Relaxed point defects in NaLuTe2 (R-3m)

Each is one defect in a periodic cell, named by the atoms that it adds and removes. Nearby atoms may have rearranged, and its site needn't be the most stable one. Unless it was free, the lattice is the bulk crystal's, which may come from another functional.

One interstitial H atom (HLu12Na12Te24, charge +1), loosely relaxed in r2SCAN:
49
Lattice="-8.6905 2.5087 -7.4933 -2.1726 -8.7805 -7.4933 -10.8631 1.2544 7.4933" pbc="T T T"
Lu -10.856 -3.647 -11.312
H -12.582 -6.347 -9.499
Te -6.613 -6.264 -9.532
Te -10.822 -6.194 -9.477
Te -13.029 -2.509 -9.534
Te -8.706 -2.487 -9.522
Na -17.366 -4.984 -7.484
Na -10.879 -1.253 -7.531
Na -13.101 -4.896 -7.353
Na -8.63 -4.918 -7.379
Te -8.679 -7.513 -5.461
Te -4.319 -7.518 -5.471
Te -19.568 -3.751 -5.457
Te -10.859 -3.742 -5.455
Te -6.476 -3.737 -5.462
Te -13.088 -0.023 -5.528
Te -8.681 -0.006 -5.517
Te -15.233 -3.735 -5.433
Lu -10.929 1.172 -3.937
Lu -6.453 1.195 -3.88
Lu -6.504 -6.251 -3.775
Lu -8.669 -2.512 -3.754
Lu -15.222 1.261 -3.761
Lu -10.858 -6.256 -3.75
Lu -15.205 -6.249 -3.733
Lu -17.398 -2.483 -3.733
Lu -13.038 -2.506 -3.727
Lu -4.329 -2.491 -3.731
Te -10.828 -1.201 -2.068
Te -6.518 -1.217 -2.054
Te -12.944 2.51 -2.06
Te -13.034 -4.999 -2.023
Te -8.677 -5.016 -2.042
Te -15.198 -1.235 -2.029
Te -2.166 -1.229 -2.023
Te -17.342 2.529 -2.024
Na -13.016 -7.503 -0.025
Na -15.214 -3.756 -0.014
Na -6.559 -3.755 -0.037
Na -10.848 -3.747 -0.019
Na -17.352 0 -0.033
Na -12.991 0.003 -0.034
Na -8.661 -0.025 0.045
Na -4.353 0.036 -0.017
Te -8.694 -2.497 2.034
Te -13.019 -2.444 2.003
Te -15.162 1.249 1.989
Te -10.862 1.285 2.028
Lu -10.846 -1.217 3.753
